Relaxed point defects in La3Al5O12 (Ia-3d)

Each is one defect in a periodic cell, named by the atoms that it adds and removes. Nearby atoms may have rearranged, and its site needn't be the most stable one. Unless it was free, the lattice is the bulk crystal's, which may come from another functional.

La in place of one O atom (Al20La13O47, charge +4, atomic moments summing to 0.5 μB), loosely relaxed in r2SCAN:
80
Lattice="6.2002 6.2002 -6.2002 6.2002 6.2002 6.2002 6.2002 -6.2002 -6.2002" pbc="T T T"
O 11.981 0.57 -10.646
Al 10.811 0.064 -9.415
Al 9.395 -2.89 -9.319
O 13.684 2.518 -8.906
O 9.717 1.324 -8.775
Al 12.419 3.106 -7.791
O 8.77 3.756 -7.405
O 7.978 -0.382 -6.849
O 12.979 4.393 -6.669
O 6.731 -4.419 -6.641
O 11.833 1.839 -6.644
Al 12.106 -0.001 -6.495
Al 9.21 -1.519 -6.268
La 9.193 1.591 -6.215
La 15.451 4.669 -6.25
Al 9.498 4.674 -5.998
O 8.09 5.772 -5.955
O 10.469 -0.372 -5.752
O 6.728 1.84 -5.793
O 14.206 6.642 -5.656
O 8.707 -2.625 -4.965
O 9.886 3.48 -4.841
La 6.23 -3.087 -4.698
Al 6.185 3.135 -4.676
La 12.261 3.326 -4.682
O 6.646 -0.548 -4.429
O 11.944 5.688 -4.392
O 8.86 1.282 -3.694
O 15.874 5.004 -3.743
O 9.692 7.478 -3.686
O 7.482 3.685 -3.571
O 4.906 2.594 -3.508
O 13.675 8.793 -3.508
Al 9.261 -3.067 -3.155
La 7.731 6.216 -3.174
La 4.741 -0.006 -3.126
Al 7.746 0.013 -3.141
La 10.76 -0.041 -3.139
Al 9.279 3.05 -3.094
Al 10.826 6.232 -3.109
La 13.914 6.293 -3.138
O 13.729 3.466 -2.768
O 4.939 -2.55 -2.719
O 11.129 2.513 -2.689
O 8.843 -1.268 -2.575
O 9.706 4.936 -2.584
O 2.688 0.893 -2.198
O 5.726 5.638 -1.969
O 6.639 0.598 -1.858
O 11.926 6.778 -1.835
Al 2.05 -0.777 -1.741
Al 12.433 3.034 -1.587
La 6.23 3.13 -1.578
La 12.261 9.24 -1.571
O 9.849 8.913 -1.351
O 8.71 2.677 -1.316
O 3.644 3.576 -1.325
O 10.513 0.419 -0.607
O 4.47 -0.43 -0.507
O 11.885 4.368 -0.505
O 8.016 6.663 -0.44
La 9.447 4.619 -0.175
Al 9.41 7.767 -0.127
Al 12.271 0.042 -0.037
Al 6.25 0.064 -0.045
La 3.217 1.638 0.05
Al 9.266 1.554 -0.04
Al 12.414 6.197 -0.034
O 5.719 1.914 0.4
O 11.819 10.601 0.399
O 6.691 4.635 0.544
O 10.587 6.61 0.532
O 9.846 2.7 1.203
O 8.812 8.749 1.294
Al 6.211 3.195 1.554
La 7.722 6.748 2.041
O 4.871 3.669 2.626
O 8.873 4.865 2.722
Al 9.362 3.057 2.992
O 6.523 5.579 4.306

Al in place of one O atom (Al21La12O47, charge +1), loosely relaxed in r2SCAN:
80
Lattice="6.2002 6.2002 -6.2002 6.2002 6.2002 6.2002 6.2002 -6.2002 -6.2002" pbc="T T T"
Al 12.38 -0.017 -12.374
O 11.964 0.545 -10.593
Al 10.789 -0.012 -9.383
Al 9.353 3.049 -9.286
O 13.717 2.548 -8.851
O 9.688 1.249 -8.78
Al 12.41 3.141 -7.798
O 8.757 3.511 -7.442
O 7.944 -0.439 -6.818
O 11.63 1.926 -6.792
O 6.755 -4.415 -6.654
O 12.994 4.402 -6.656
Al 11.956 0.072 -6.4
Al 9.163 -1.581 -6.226
Al 9.28 4.661 -6.187
La 15.494 4.652 -6.208
La 9.146 1.562 -6.138
O 6.72 1.826 -5.756
O 10.388 -0.44 -5.69
O 8.033 5.79 -5.598
O 14.223 6.613 -5.645
O 8.713 -2.689 -4.917
O 9.757 3.558 -4.873
La 6.223 -3.129 -4.676
La 12.103 3.359 -4.712
Al 6.172 3.105 -4.633
O 6.714 -0.568 -4.386
O 11.93 5.728 -4.369
O 15.871 4.882 -3.699
O 8.922 1.282 -3.633
O 9.71 7.497 -3.606
O 4.873 2.555 -3.539
O 7.44 3.645 -3.49
O 13.68 8.754 -3.538
La 11.001 0.013 -3.185
Al 9.314 -3.063 -3.11
La 4.746 -0.025 -3.106
Al 7.824 -0.008 -3.093
La 7.741 6.206 -3.109
Al 10.821 6.228 -3.055
La 13.922 6.203 -3.104
Al 3.072 3.063 -3.032
Al 9.256 3.08 -3.046
O 13.644 3.584 -2.758
O 4.972 -2.543 -2.744
O 11.091 2.544 -2.679
O 8.965 -1.261 -2.549
O 9.699 4.938 -2.51
O 2.85 1.228 -2.315
O 5.699 5.654 -1.889
O 6.675 0.567 -1.831
O 11.949 6.765 -1.803
Al 12.401 3.051 -1.581
La 12.413 9.309 -1.552
La 6.157 3.119 -1.548
O 8.714 2.681 -1.251
O 3.606 3.545 -1.274
O 9.935 8.913 -1.278
O 10.565 0.396 -0.572
O 4.415 -0.478 -0.522
O 11.847 4.332 -0.443
O 8.116 6.691 -0.413
Al 9.527 7.739 -0.072
Al 6.233 0.044 -0.031
Al 9.302 1.525 -0.016
Al 12.404 6.152 -0.012
La 3.159 1.54 0.07
La 9.297 4.6 0.056
O 5.675 1.846 0.41
O 6.672 4.474 0.43
O 11.816 10.571 0.46
O 10.656 6.562 0.569
O 9.867 2.634 1.263
Al 7.467 7.095 1.327
O 8.634 8.608 1.276
Al 6.212 3.132 1.545
O 4.932 3.667 2.655
O 9.007 4.822 2.678
Al 7.951 6.058 3.436
O 6.652 5.541 4.506

Al in place of one O atom (Al21La12O47, charge +3), loosely relaxed in r2SCAN:
80
Lattice="6.2002 6.2002 -6.2002 6.2002 6.2002 6.2002 6.2002 -6.2002 -6.2002" pbc="T T T"
O 11.948 0.573 -10.611
Al 9.493 -2.818 -9.284
Al 10.831 0.077 -9.347
O 13.685 2.545 -8.914
O 9.71 1.334 -8.743
Al 12.427 3.103 -7.79
O 8.672 3.868 -7.553
O 8.036 -0.405 -6.836
O 6.702 -4.455 -6.668
O 12.976 4.405 -6.677
O 11.829 1.863 -6.623
Al 12.326 0.016 -6.392
La 15.446 4.655 -6.258
Al 9.301 -1.502 -6.216
La 9.23 1.588 -6.238
Al 18.52 6.166 -6.177
Al 9.301 4.743 -6.117
O 6.757 1.808 -5.762
O 10.572 -0.336 -5.677
O 7.996 5.828 -5.653
O 14.196 6.636 -5.675
O 8.749 -2.639 -4.962
O 9.749 3.538 -4.935
La 12.074 3.375 -4.75
La 6.233 -3.116 -4.71
Al 6.201 3.092 -4.636
O 6.663 -0.574 -4.418
O 11.95 5.714 -4.374
O 8.897 1.274 -3.694
O 15.866 5.034 -3.709
O 9.708 7.497 -3.665
O 4.902 2.577 -3.484
O 7.462 3.648 -3.515
O 13.662 8.786 -3.495
La 4.716 -0.014 -3.177
La 13.906 6.351 -3.175
Al 9.267 -3.073 -3.137
Al 7.787 -0.001 -3.135
La 10.906 0.002 -3.144
Al 9.24 3.07 -3.083
La 7.727 6.202 -3.145
Al 10.809 6.224 -3.086
O 13.752 3.244 -2.777
O 4.946 -2.571 -2.717
O 11.064 2.564 -2.705
O 8.9 -1.27 -2.557
O 9.7 4.93 -2.571
O 2.563 0.782 -2.36
O 6.629 0.572 -1.875
O 5.722 5.659 -1.893
O 11.959 6.744 -1.833
Al 12.367 3.009 -1.581
La 6.237 3.108 -1.534
La 12.195 9.194 -1.507
O 8.71 2.668 -1.294
O 3.655 3.572 -1.304
O 9.781 8.85 -1.254
O 10.528 0.365 -0.604
O 4.412 -0.414 -0.503
O 11.903 4.35 -0.506
O 7.966 6.617 -0.538
Al 6.214 0.067 -0.061
Al 9.291 1.517 -0.066
La 3.129 1.584 0.033
La 9.3 4.624 -0.027
Al 12.422 6.149 -0.036
Al 9.299 7.677 -0.026
O 5.667 1.866 0.419
O 6.686 4.478 0.456
O 10.595 6.582 0.516
O 11.774 10.541 0.478
O 9.89 2.601 1.201
O 8.783 8.64 1.432
Al 6.182 3.154 1.562
O 8.979 4.766 2.44
Al 7.702 7.677 2.567
O 4.881 3.658 2.665
Al 9.405 3.025 2.944
Al 8.083 5.3 3.854
O 6.468 5.431 4.449

Al in place of one O atom (Al21La12O47, charge +5), loosely relaxed in r2SCAN:
80
Lattice="6.2002 6.2002 -6.2002 6.2002 6.2002 6.2002 6.2002 -6.2002 -6.2002" pbc="T T T"
O 11.915 0.571 -10.676
Al 10.82 0.058 -9.377
Al 9.346 -2.9 -9.259
O 13.657 2.474 -8.868
O 9.706 1.321 -8.759
Al 12.386 3.063 -7.763
O 8.74 3.893 -7.618
O 8.054 -0.384 -6.788
O 6.722 -4.408 -6.663
O 12.95 4.38 -6.664
O 11.802 1.817 -6.583
Al 12.219 -0.051 -6.449
Al 9.291 -1.513 -6.201
Al 6.327 -0.06 -6.207
La 9.256 1.614 -6.232
La 15.466 4.702 -6.217
Al 9.422 4.716 -6.14
O 8.04 5.806 -5.892
O 6.675 1.768 -5.774
O 10.563 -0.344 -5.678
O 14.214 6.634 -5.61
O 8.716 -2.639 -4.941
O 9.851 3.551 -4.933
O 14.866 2.493 -4.772
La 6.213 -3.13 -4.684
La 12.315 3.3 -4.652
Al 6.124 3.057 -4.649
O 6.654 -0.559 -4.387
O 11.948 5.671 -4.359
O 8.927 1.274 -3.73
O 15.885 4.987 -3.7
O 9.675 7.454 -3.688
O 7.464 3.615 -3.591
O 4.853 2.546 -3.47
O 13.665 8.808 -3.493
La 7.718 6.087 -3.4
Al 9.248 -3.09 -3.151
La 10.854 -0.047 -3.159
Al 7.82 0.02 -3.138
Al 9.283 3.049 -3.123
Al 10.803 6.205 -3.084
La 13.91 6.248 -3.092
La 4.852 -0.124 -2.964
O 4.892 -2.571 -2.706
O 11.142 2.535 -2.725
O 13.704 3.652 -2.683
O 8.924 -1.257 -2.572
O 9.663 4.924 -2.554
O 5.815 5.69 -1.963
O 6.726 0.579 -1.827
O 11.866 6.715 -1.741
La 6.229 3.093 -1.57
Al 12.414 3.082 -1.572
La 12.218 9.199 -1.54
O 8.727 2.661 -1.329
O 3.657 3.573 -1.281
O 9.772 8.885 -1.327
O 10.496 0.414 -0.623
O 4.452 -0.372 -0.535
O 11.854 4.391 -0.428
Al 12.254 0.02 -0.05
La 9.357 4.599 -0.137
Al 9.224 7.842 -0.104
Al 6.247 0.069 0.022
Al 9.256 1.547 -0.043
La 3.163 1.634 0.026
O 7.813 6.69 0.155
O 5.68 1.849 0.415
O 6.632 4.46 0.405
O 11.771 10.545 0.442
O 10.229 6.69 0.835
O 9.821 2.707 1.206
Al 6.189 3.145 1.544
Al 8.62 6.819 1.882
O 8.729 5.041 2.426
O 4.872 3.638 2.645
Al 9.309 3.032 2.973
O 8.738 7.141 3.661
Al 8.088 5.466 4.085
O 6.411 5.504 4.413

Al in place of one O atom (Al21La12O47, charge -1), loosely relaxed in r2SCAN:
80
Lattice="6.2002 6.2002 -6.2002 6.2002 6.2002 6.2002 6.2002 -6.2002 -6.2002" pbc="T T T"
O 11.969 0.54 -10.591
Al 10.804 -0.015 -9.378
Al 9.365 3.025 -9.272
O 13.737 2.58 -8.866
O 9.698 1.237 -8.781
Al 12.426 3.145 -7.812
O 8.766 3.494 -7.42
O 7.957 -0.439 -6.82
O 11.657 1.915 -6.829
O 6.758 -4.414 -6.656
O 12.985 4.412 -6.688
Al 11.964 0.087 -6.391
Al 9.172 -1.583 -6.24
La 15.483 4.648 -6.209
Al 9.291 4.662 -6.186
Al 6.192 6.187 -6.18
La 9.178 1.568 -6.125
O 6.73 1.827 -5.752
O 10.398 -0.459 -5.699
O 14.225 6.63 -5.671
O 8.037 5.789 -5.614
O 8.726 -2.681 -4.928
O 9.767 3.583 -4.866
La 6.215 -3.119 -4.685
La 12.148 3.297 -4.714
Al 6.181 3.108 -4.638
O 6.732 -0.556 -4.397
O 11.925 5.722 -4.389
O 15.907 4.874 -3.694
O 8.919 1.3 -3.616
O 9.727 7.503 -3.613
O 4.885 2.551 -3.548
O 7.452 3.65 -3.508
O 13.685 8.74 -3.544
La 11.015 0.039 -3.22
Al 9.328 -3.052 -3.122
La 4.736 -0.025 -3.142
Al 7.829 0.001 -3.096
La 7.753 6.209 -3.072
Al 10.832 6.224 -3.073
La 13.924 6.168 -3.132
Al 3.091 3.066 -3.028
Al 9.278 3.107 -3.043
O 4.978 -2.562 -2.743
O 11.096 2.562 -2.663
O 13.681 3.599 -2.711
O 8.972 -1.25 -2.565
O 9.719 4.945 -2.515
O 2.836 1.25 -2.324
O 5.693 5.652 -1.875
O 6.674 0.564 -1.843
O 11.958 6.765 -1.821
Al 12.413 3.057 -1.58
La 12.434 9.313 -1.56
La 6.197 3.125 -1.549
O 8.73 2.694 -1.25
O 3.63 3.546 -1.276
O 9.953 8.928 -1.307
O 10.577 0.411 -0.565
O 4.411 -0.473 -0.544
O 11.866 4.343 -0.454
O 8.115 6.764 -0.515
Al 9.541 7.755 -0.104
Al 6.227 0.029 -0.042
Al 9.313 1.541 -0.022
Al 12.419 6.154 -0.033
La 3.165 1.536 0.058
La 9.264 4.644 0.105
O 5.675 1.827 0.413
O 6.665 4.441 0.443
O 10.681 6.591 0.53
O 11.837 10.577 0.456
O 9.862 2.627 1.273
Al 7.523 7.095 1.296
O 8.671 8.634 1.251
Al 6.214 3.107 1.543
O 4.94 3.664 2.641
O 9.014 4.782 2.768
Al 7.964 6.072 3.397
O 6.675 5.556 4.484

Al in place of one O atom (Al21La12O47, charge +2, atomic moments summing to 0.5 μB), loosely relaxed in r2SCAN:
80
Lattice="6.2002 6.2002 -6.2002 6.2002 6.2002 6.2002 6.2002 -6.2002 -6.2002" pbc="T T T"
O 11.954 0.547 -10.604
Al 10.79 -0.018 -9.391
Al 9.347 3.051 -9.291
Al 9.285 -3.111 -9.222
O 9.704 1.248 -8.758
O 13.714 2.525 -8.848
Al 12.425 3.09 -7.76
O 8.746 3.527 -7.459
O 7.969 -0.429 -6.798
O 11.779 1.824 -6.667
O 6.747 -4.413 -6.646
O 12.978 4.387 -6.64
Al 12.034 -0.065 -6.43
Al 9.195 -1.565 -6.209
Al 6.214 -0.042 -6.208
La 9.176 1.564 -6.162
La 15.481 4.647 -6.206
Al 9.277 4.666 -6.198
Al 18.566 6.193 -6.181
O 6.735 1.823 -5.762
O 10.447 -0.422 -5.67
O 8.021 5.791 -5.628
O 14.217 6.611 -5.643
O 8.717 -2.677 -4.913
O 9.757 3.557 -4.886
La 6.219 -3.123 -4.663
La 12.092 3.415 -4.665
Al 6.173 3.102 -4.646
O 6.688 -0.572 -4.381
O 11.928 5.744 -4.369
O 15.864 4.883 -3.7
O 8.903 1.279 -3.64
O 9.704 7.497 -3.619
O 13.682 8.768 -3.55
O 4.877 2.549 -3.539
O 7.447 3.643 -3.505
La 7.742 6.182 -3.161
Al 9.307 -3.07 -3.114
La 4.734 -0.035 -3.101
Al 7.8 -0.011 -3.097
La 10.92 0.015 -3.124
Al 9.244 3.077 -3.052
Al 10.82 6.243 -3.055
La 13.925 6.218 -3.1
O 13.64 3.588 -2.755
O 4.961 -2.585 -2.689
O 11.079 2.539 -2.67
O 8.939 -1.263 -2.544
O 9.702 4.944 -2.513
O 2.805 1.233 -2.358
O 5.716 5.617 -1.925
O 6.663 0.562 -1.829
O 11.954 6.769 -1.803
La 6.171 3.083 -1.568
Al 12.398 3.053 -1.57
La 12.409 9.301 -1.557
O 8.706 2.678 -1.254
O 3.618 3.551 -1.267
O 9.927 8.911 -1.296
O 10.55 0.395 -0.579
O 4.405 -0.461 -0.527
O 11.85 4.339 -0.44
O 8.07 6.694 -0.351
Al 9.533 7.739 -0.096
Al 6.227 0.049 -0.03
Al 9.291 1.527 -0.009
La 9.33 4.597 0.025
La 3.154 1.553 0.062
O 5.675 1.857 0.408
O 6.651 4.499 0.413
O 11.816 10.571 0.446
O 10.649 6.566 0.555
O 9.865 2.642 1.263
Al 7.536 7.19 1.345
O 8.669 8.63 1.27
Al 6.201 3.145 1.54
O 8.983 4.843 2.643
O 4.926 3.681 2.656
Al 7.943 6.044 3.446
O 6.612 5.571 4.464

Al in place of one O atom (Al21La12O47, charge +4, atomic moments summing to 0.4 μB), loosely relaxed in r2SCAN:
80
Lattice="6.2002 6.2002 -6.2002 6.2002 6.2002 6.2002 6.2002 -6.2002 -6.2002" pbc="T T T"
O 11.957 0.586 -10.633
Al 10.83 0.103 -9.381
Al 9.562 -2.743 -9.254
O 13.681 2.53 -8.912
O 9.717 1.343 -8.744
Al 12.426 3.088 -7.787
O 8.675 3.845 -7.528
O 8.026 -0.407 -6.841
O 6.705 -4.451 -6.677
O 12.977 4.398 -6.68
O 11.843 1.847 -6.59
Al 12.284 -0.018 -6.467
La 15.448 4.654 -6.266
Al 9.289 -1.497 -6.211
La 9.215 1.591 -6.239
Al 18.524 6.177 -6.197
Al 9.312 4.741 -6.107
O 6.749 1.808 -5.763
O 10.57 -0.331 -5.691
O 8.001 5.827 -5.67
O 14.196 6.635 -5.685
O 8.742 -2.637 -4.957
O 9.767 3.535 -4.929
La 12.081 3.41 -4.753
La 6.234 -3.109 -4.704
Al 6.209 3.102 -4.646
O 6.659 -0.572 -4.422
O 11.95 5.708 -4.373
O 8.899 1.266 -3.698
O 15.859 5.064 -3.736
O 9.705 7.488 -3.661
O 4.902 2.603 -3.49
O 7.474 3.642 -3.524
O 13.655 8.8 -3.491
La 4.72 -0.026 -3.188
La 10.87 -0.038 -3.164
La 7.736 6.182 -3.171
La 13.904 6.389 -3.179
Al 9.253 -3.088 -3.133
Al 7.778 0 -3.14
Al 9.25 3.063 -3.092
Al 10.806 6.218 -3.08
O 4.945 -2.573 -2.711
O 11.105 2.526 -2.734
O 13.759 3.243 -2.741
O 8.901 -1.265 -2.56
O 9.712 4.911 -2.573
O 2.554 0.735 -2.318
O 6.627 0.575 -1.879
O 5.71 5.642 -1.942
O 11.955 6.747 -1.833
Al 12.341 3.018 -1.557
La 6.266 3.085 -1.534
La 12.171 9.188 -1.506
O 8.732 2.662 -1.307
O 3.673 3.586 -1.291
O 9.759 8.843 -1.244
O 10.53 0.359 -0.625
O 4.42 -0.42 -0.5
O 11.878 4.356 -0.501
O 7.927 6.605 -0.5
Al 6.216 0.07 -0.068
Al 9.298 1.512 -0.073
La 9.299 4.624 -0.024
Al 12.413 6.154 -0.038
Al 9.272 7.664 -0.024
La 3.15 1.586 0.056
O 5.672 1.865 0.422
O 6.658 4.496 0.462
O 10.58 6.587 0.518
O 11.785 10.552 0.463
O 9.887 2.596 1.197
O 8.74 8.611 1.448
Al 6.171 3.16 1.564
O 8.967 4.769 2.448
O 4.863 3.651 2.666
Al 7.8 7.794 2.719
Al 9.412 3.023 2.936
Al 8.102 5.251 3.891
O 6.471 5.452 4.398

Al in place of one O atom (Al21La12O47, charge -2, atomic moments summing to 0.5 μB), loosely relaxed in r2SCAN:
80
Lattice="6.2002 6.2002 -6.2002 6.2002 6.2002 6.2002 6.2002 -6.2002 -6.2002" pbc="T T T"
Al 12.387 -0.001 -12.379
O 11.964 0.547 -10.588
Al 10.797 -0.014 -9.384
Al 9.353 3.03 -9.259
O 13.731 2.609 -8.86
O 9.684 1.228 -8.791
Al 12.413 3.158 -7.805
O 8.758 3.476 -7.399
O 11.582 1.936 -6.871
O 7.964 -0.432 -6.822
O 6.756 -4.404 -6.652
O 12.984 4.394 -6.662
Al 11.921 0.146 -6.414
Al 9.17 -1.584 -6.243
Al 6.234 -0.036 -6.225
Al 9.286 4.657 -6.18
La 15.48 4.657 -6.23
La 9.188 1.577 -6.064
O 6.733 1.851 -5.76
O 10.402 -0.478 -5.704
O 14.217 6.614 -5.659
O 8.031 5.789 -5.622
O 8.726 -2.679 -4.929
O 9.768 3.604 -4.847
La 6.195 -3.102 -4.683
La 12.155 3.199 -4.691
Al 6.18 3.12 -4.637
O 6.746 -0.55 -4.395
O 11.937 5.691 -4.371
O 15.892 4.877 -3.708
O 8.887 1.313 -3.589
O 4.88 2.562 -3.559
O 9.733 7.502 -3.607
O 7.446 3.662 -3.508
O 13.684 8.695 -3.516
La 4.712 -0.04 -3.17
La 11.034 0.087 -3.25
Al 9.336 -3.044 -3.124
Al 7.82 0 -3.079
La 7.755 6.207 -3.052
Al 10.837 6.215 -3.072
La 13.919 6.166 -3.106
Al 3.094 3.061 -3.032
Al 9.278 3.117 -3.028
O 4.964 -2.549 -2.737
O 13.69 3.611 -2.715
O 8.971 -1.245 -2.561
O 11.074 2.583 -2.614
O 9.726 4.942 -2.514
O 2.844 1.266 -2.33
O 5.678 5.653 -1.876
O 6.654 0.537 -1.831
O 11.966 6.776 -1.824
Al 12.421 3.066 -1.581
La 12.462 9.35 -1.561
La 6.219 3.112 -1.533
O 3.628 3.549 -1.279
O 9.999 8.975 -1.312
O 8.719 2.678 -1.245
O 8.248 6.79 -0.655
O 4.399 -0.484 -0.541
O 10.564 0.411 -0.541
O 11.894 4.356 -0.458
Al 9.6 7.773 -0.127
Al 6.206 -0.005 -0.027
Al 9.299 1.543 -0.007
La 3.158 1.533 0.062
La 9.266 4.652 0.101
O 5.652 1.778 0.428
O 6.736 4.295 0.425
O 10.722 6.615 0.533
O 11.83 10.589 0.456
Al 7.547 7.024 1.187
O 8.675 8.632 1.209
O 9.846 2.624 1.288
Al 6.222 3.047 1.552
O 4.953 3.645 2.635
O 8.962 4.789 2.816
Al 7.923 6.139 3.37
O 6.657 5.579 4.481
